Relaxed structures from a DFT study of the reaction SiH2Cl* + H* → SiH2* + HCl(g) (elimination from an adsorbed fragment; the group's Cl leaves with the other site's H, and its Si atom bonds to that site) at two neighbouring atoms of a step's edge (C-SiH2Cl and C-H) on otherwise H-covered 4H-SiC(0001) with bilayer steps

They can include metastable forms and reference structures, such as a clean host or a free molecule. Learned potentials proposed many of the starting structures, and made any amorphous part.

A slab (C80ClH65Si81), relaxed in r2SCAN+rVV10 with the first 96 atoms held:
227
Lattice="12.2996 0 0 0 21.3035 0 0 0 22.5" pbc="T T F"
H 0 1.775 6
H 3.075 1.775 6
H 6.15 1.775 6
H 9.225 1.775 6
H 1.537 4.438 6
H 4.612 4.438 6
H 7.687 4.438 6
H 10.762 4.438 6
H 0 7.101 6
H 3.075 7.101 6
H 6.15 7.101 6
H 9.225 7.101 6
H 1.537 9.764 6
H 4.612 9.764 6
H 7.687 9.764 6
H 10.762 9.764 6
H 0 12.427 6
H 3.075 12.427 6
H 6.15 12.427 6
H 9.225 12.427 6
H 1.537 15.09 6
H 4.612 15.09 6
H 7.687 15.09 6
H 10.762 15.09 6
H 0 17.753 6
H 3.075 17.753 6
H 6.15 17.753 6
H 9.225 17.753 6
H 1.537 20.416 6
H 4.612 20.416 6
H 7.687 20.416 6
H 10.762 20.416 6
C 0 1.775 7.08
C 3.075 1.775 7.08
C 6.15 1.775 7.08
C 9.225 1.775 7.08
C 1.537 4.438 7.08
C 4.612 4.438 7.08
C 7.687 4.438 7.08
C 10.762 4.438 7.08
C 0 7.101 7.08
C 3.075 7.101 7.08
C 6.15 7.101 7.08
C 9.225 7.101 7.08
C 1.537 9.764 7.08
C 4.612 9.764 7.08
C 7.687 9.764 7.08
C 10.762 9.764 7.08
C 0 12.427 7.08
C 3.075 12.427 7.08
C 6.15 12.427 7.08
C 9.225 12.427 7.08
C 1.537 15.09 7.08
C 4.612 15.09 7.08
C 7.687 15.09 7.08
C 10.762 15.09 7.08
C 0 17.753 7.08
C 3.075 17.753 7.08
C 6.15 17.753 7.08
C 9.225 17.753 7.08
C 1.537 20.416 7.08
C 4.612 20.416 7.08
C 7.687 20.416 7.08
C 10.762 20.416 7.08
Si 0 0 7.707
Si 3.075 0 7.707
Si 6.15 0 7.707
Si 9.225 0 7.707
Si 1.537 2.663 7.707
Si 4.612 2.663 7.707
Si 7.687 2.663 7.707
Si 10.762 2.663 7.707
Si 0 5.326 7.707
Si 3.075 5.326 7.707
Si 6.15 5.326 7.707
Si 9.225 5.326 7.707
Si 1.537 7.989 7.707
Si 4.612 7.989 7.707
Si 7.687 7.989 7.707
Si 10.762 7.989 7.707
Si 0 10.652 7.707
Si 3.075 10.652 7.707
Si 6.15 10.652 7.707
Si 9.225 10.652 7.707
Si 1.537 13.315 7.707
Si 4.612 13.315 7.707
Si 7.687 13.315 7.707
Si 10.762 13.315 7.707
Si 0 15.978 7.707
Si 3.075 15.978 7.707
Si 6.15 15.978 7.707
Si 9.225 15.978 7.707
Si 1.537 18.641 7.707
Si 4.612 18.641 7.707
Si 7.687 18.641 7.707
Si 10.762 18.641 7.707
C 0 0.005 9.546
C 3.075 0.004 9.546
C 6.15 0.004 9.546
C 9.225 0.005 9.546
C 1.538 2.647 9.577
C 4.612 2.646 9.578
C 7.687 2.647 9.577
C 10.762 2.648 9.578
C 0 5.295 9.6
C 3.077 5.295 9.596
C 6.148 5.295 9.597
C 9.225 5.295 9.6
C 1.538 7.967 9.601
C 4.613 7.992 9.631
C 7.687 7.967 9.6
C 10.762 7.967 9.602
C 0.001 10.644 9.608
C 3.078 10.648 9.624
C 6.147 10.648 9.625
C 9.224 10.644 9.608
C 1.53 13.326 9.585
C 4.612 13.325 9.584
C 7.693 13.326 9.586
C 10.762 13.32 9.596
C -0.001 15.995 9.6
C 3.074 15.995 9.6
C 6.15 15.995 9.6
C 9.226 15.995 9.6
C 1.537 18.676 9.649
C 4.612 18.675 9.649
C 7.687 18.676 9.649
C 10.762 18.676 9.649
Si 0 1.754 10.172
Si 3.075 1.753 10.172
Si 6.15 1.753 10.172
Si 9.225 1.754 10.172
Si 1.538 4.398 10.227
Si 4.612 4.396 10.227
Si 7.687 4.398 10.227
Si 10.762 4.398 10.23
Si 0 7.064 10.233
Si 3.076 7.064 10.229
Si 6.149 7.064 10.229
Si 9.225 7.064 10.233
Si 1.537 9.743 10.244
Si 7.688 9.742 10.244
Si 10.762 9.743 10.243
Si 0.001 12.428 10.205
Si 3.068 12.442 10.187
Si 6.155 12.442 10.188
Si 9.224 12.428 10.205
Si 1.536 15.102 10.212
Si 4.612 15.101 10.212
Si 7.689 15.102 10.212
Si 10.762 15.1 10.215
Si -0.001 17.772 10.245
Si 3.075 17.771 10.245
Si 6.15 17.772 10.245
Si 9.225 17.772 10.245
Si 4.613 9.779 10.321
Si 1.537 20.495 10.256
Si 4.612 20.494 10.257
Si 7.688 20.495 10.257
Si 10.762 20.495 10.256
H 0.009 12.463 11.697
H 3.05 12.516 11.665
H 6.168 12.514 11.666
H 9.216 12.462 11.697
H 1.536 15.086 11.702
H 4.612 15.084 11.703
H 7.688 15.086 11.702
H 10.762 15.093 11.705
H 0 17.736 11.736
H 3.075 17.736 11.736
H 6.15 17.736 11.736
H 9.225 17.736 11.736
C 0 1.582 12.047
C 3.075 1.581 12.047
C 6.15 1.581 12.047
C 9.225 1.582 12.047
C 1.537 4.284 12.113
C 4.613 4.282 12.114
C 7.689 4.284 12.114
C 10.763 4.288 12.116
C 0 6.986 12.121
C 3.075 6.966 12.104
C 6.151 6.965 12.105
C 9.226 6.985 12.12
C 1.54 9.621 12.114
C 7.686 9.62 12.113
C 10.763 9.632 12.117
Si 1.537 0.514 12.346
Si 4.612 0.514 12.346
Si 7.688 0.514 12.347
Si 10.762 0.514 12.346
C 4.614 9.676 12.28
H 1.553 10.631 12.548
H 7.675 10.63 12.547
H 10.762 10.644 12.545
Si -0.001 3.357 12.718
Si 3.074 3.355 12.718
Si 6.151 3.355 12.718
Si 9.226 3.357 12.718
Si 1.535 6.072 12.731
Si 4.613 6.07 12.727
Si 7.691 6.071 12.731
Si 10.763 6.079 12.734
Si -0.001 8.764 12.75
Si 9.228 8.763 12.749
Si 3.047 8.716 12.766
Si 6.18 8.715 12.765
Si 4.626 11.096 13.547
H 5.858 11.902 13.497
H 3.429 11.951 13.477
H 1.537 21.196 13.697
H 4.612 21.196 13.697
H 7.688 21.196 13.697
H 10.763 21.195 13.696
H 0.001 3.347 14.208
H 3.074 3.347 14.208
H 6.151 3.347 14.208
H 9.224 3.347 14.208
H 1.545 6.083 14.221
H 4.613 6.096 14.218
H 7.682 6.083 14.221
H 10.763 6.088 14.225
H 2.943 8.632 14.242
H 6.282 8.637 14.243
H 0 8.772 14.239
H 9.226 8.771 14.238
Cl 4.597 10.442 15.515

A slab (C80H64Si81), relaxed in r2SCAN+rVV10 with the first 96 atoms held:
225
Lattice="12.2996 0 0 0 21.3035 0 0 0 22.5" pbc="T T F"
H 0 1.775 6
H 3.075 1.775 6
H 6.15 1.775 6
H 9.225 1.775 6
H 1.537 4.438 6
H 4.612 4.438 6
H 7.687 4.438 6
H 10.762 4.438 6
H 0 7.101 6
H 3.075 7.101 6
H 6.15 7.101 6
H 9.225 7.101 6
H 1.537 9.764 6
H 4.612 9.764 6
H 7.687 9.764 6
H 10.762 9.764 6
H 0 12.427 6
H 3.075 12.427 6
H 6.15 12.427 6
H 9.225 12.427 6
H 1.537 15.09 6
H 4.612 15.09 6
H 7.687 15.09 6
H 10.762 15.09 6
H 0 17.753 6
H 3.075 17.753 6
H 6.15 17.753 6
H 9.225 17.753 6
H 1.537 20.416 6
H 4.612 20.416 6
H 7.687 20.416 6
H 10.762 20.416 6
C 0 1.775 7.08
C 3.075 1.775 7.08
C 6.15 1.775 7.08
C 9.225 1.775 7.08
C 1.537 4.438 7.08
C 4.612 4.438 7.08
C 7.687 4.438 7.08
C 10.762 4.438 7.08
C 0 7.101 7.08
C 3.075 7.101 7.08
C 6.15 7.101 7.08
C 9.225 7.101 7.08
C 1.537 9.764 7.08
C 4.612 9.764 7.08
C 7.687 9.764 7.08
C 10.762 9.764 7.08
C 0 12.427 7.08
C 3.075 12.427 7.08
C 6.15 12.427 7.08
C 9.225 12.427 7.08
C 1.537 15.09 7.08
C 4.612 15.09 7.08
C 7.687 15.09 7.08
C 10.762 15.09 7.08
C 0 17.753 7.08
C 3.075 17.753 7.08
C 6.15 17.753 7.08
C 9.225 17.753 7.08
C 1.537 20.416 7.08
C 4.612 20.416 7.08
C 7.687 20.416 7.08
C 10.762 20.416 7.08
Si 0 0 7.707
Si 3.075 0 7.707
Si 6.15 0 7.707
Si 9.225 0 7.707
Si 1.537 2.663 7.707
Si 4.612 2.663 7.707
Si 7.687 2.663 7.707
Si 10.762 2.663 7.707
Si 0 5.326 7.707
Si 3.075 5.326 7.707
Si 6.15 5.326 7.707
Si 9.225 5.326 7.707
Si 1.537 7.989 7.707
Si 4.612 7.989 7.707
Si 7.687 7.989 7.707
Si 10.762 7.989 7.707
Si 0 10.652 7.707
Si 3.075 10.652 7.707
Si 6.15 10.652 7.707
Si 9.225 10.652 7.707
Si 1.537 13.315 7.707
Si 4.612 13.315 7.707
Si 7.687 13.315 7.707
Si 10.762 13.315 7.707
Si 0 15.978 7.707
Si 3.075 15.978 7.707
Si 6.15 15.978 7.707
Si 9.225 15.978 7.707
Si 1.537 18.641 7.707
Si 4.612 18.641 7.707
Si 7.687 18.641 7.707
Si 10.762 18.641 7.707
C 0 0.01 9.545
C 3.072 0.002 9.546
C 6.15 0 9.545
C 9.228 0.002 9.546
C 4.61 2.637 9.575
C 7.69 2.637 9.575
C 1.538 2.655 9.58
C 10.761 2.655 9.58
C 0 5.304 9.603
C 3.078 5.305 9.606
C 6.15 5.264 9.573
C 9.221 5.305 9.606
C 1.541 7.974 9.608
C 4.621 7.978 9.612
C 7.679 7.978 9.612
C 10.758 7.974 9.608
C 0 10.642 9.617
C 3.094 10.639 9.633
C 9.205 10.639 9.633
C 6.15 10.662 9.604
C 1.539 13.317 9.597
C 4.6 13.334 9.571
C 7.7 13.334 9.571
C 10.761 13.317 9.597
C 0 15.992 9.6
C 3.073 15.997 9.6
C 6.15 15.996 9.6
C 9.227 15.997 9.6
C 1.536 18.676 9.649
C 4.612 18.675 9.649
C 7.688 18.675 9.649
C 10.764 18.676 9.649
Si 6.151 12.463 10.132
Si 6.15 1.748 10.169
Si 0 1.762 10.173
Si 3.071 1.751 10.171
Si 9.228 1.751 10.171
Si 1.539 4.409 10.233
Si 4.608 4.385 10.219
Si 7.691 4.385 10.219
Si 10.761 4.409 10.233
Si 6.15 7.024 10.181
Si 0 7.076 10.238
Si 3.083 7.08 10.246
Si 9.217 7.081 10.246
Si 0 12.428 10.209
Si 3.082 12.431 10.212
Si 9.218 12.43 10.211
Si 1.538 15.098 10.214
Si 4.611 15.103 10.209
Si 7.689 15.103 10.209
Si 10.762 15.098 10.214
Si 0 17.769 10.245
Si 3.073 17.772 10.245
Si 6.15 17.772 10.244
Si 9.226 17.772 10.245
Si 1.548 9.748 10.257
Si 10.752 9.748 10.257
Si 4.653 9.758 10.302
Si 7.646 9.758 10.302
Si 1.534 20.495 10.257
Si 4.61 20.493 10.255
Si 7.689 20.492 10.255
Si 10.766 20.495 10.257
H 6.153 12.604 11.583
H 0 12.467 11.701
H 3.099 12.482 11.703
H 9.2 12.483 11.702
H 1.537 15.092 11.704
H 4.613 15.079 11.699
H 7.687 15.079 11.699
H 10.762 15.092 11.704
H 0 17.732 11.736
H 3.074 17.737 11.736
H 6.15 17.737 11.736
H 9.225 17.738 11.736
C 0 1.598 12.049
C 3.068 1.574 12.047
C 6.15 1.571 12.045
C 9.232 1.574 12.047
C 6.15 6.803 12.02
C 4.599 4.25 12.104
C 1.542 4.312 12.122
C 7.701 4.25 12.104
C 10.757 4.312 12.122
C 0 7.013 12.127
C 3.101 7.034 12.142
C 9.198 7.035 12.142
C 1.564 9.656 12.14
C 10.735 9.656 12.14
C 4.771 9.67 12.222
C 7.527 9.671 12.222
Si 1.529 0.515 12.346
Si 4.608 0.508 12.345
Si 7.691 0.508 12.345
Si 10.771 0.515 12.346
H 1.541 10.682 12.536
H 10.759 10.682 12.536
Si 3.064 3.345 12.717
Si 6.15 3.341 12.713
Si 9.235 3.345 12.717
Si 0 3.382 12.721
Si 4.598 6.023 12.713
Si 7.702 6.023 12.713
Si 1.547 6.117 12.742
Si 10.752 6.117 12.742
Si 6.15 8.454 12.709
Si 0 8.79 12.762
Si 3.146 8.848 12.8
Si 9.153 8.849 12.8
Si 6.147 10.775 13.121
H 6.141 12.236 13.269
H 1.525 21.198 13.698
H 4.608 21.191 13.696
H 7.691 21.192 13.696
H 10.775 21.197 13.697
H 3.071 3.338 14.207
H 6.15 3.344 14.203
H 9.228 3.338 14.207
H 0 3.364 14.211
H 1.541 6.113 14.233
H 4.66 6.053 14.201
H 7.64 6.053 14.201
H 10.758 6.114 14.234
H 6.149 8.25 14.182
H 0 8.787 14.252
H 3.107 8.815 14.288
H 9.191 8.817 14.289
H 6.15 10.332 14.538
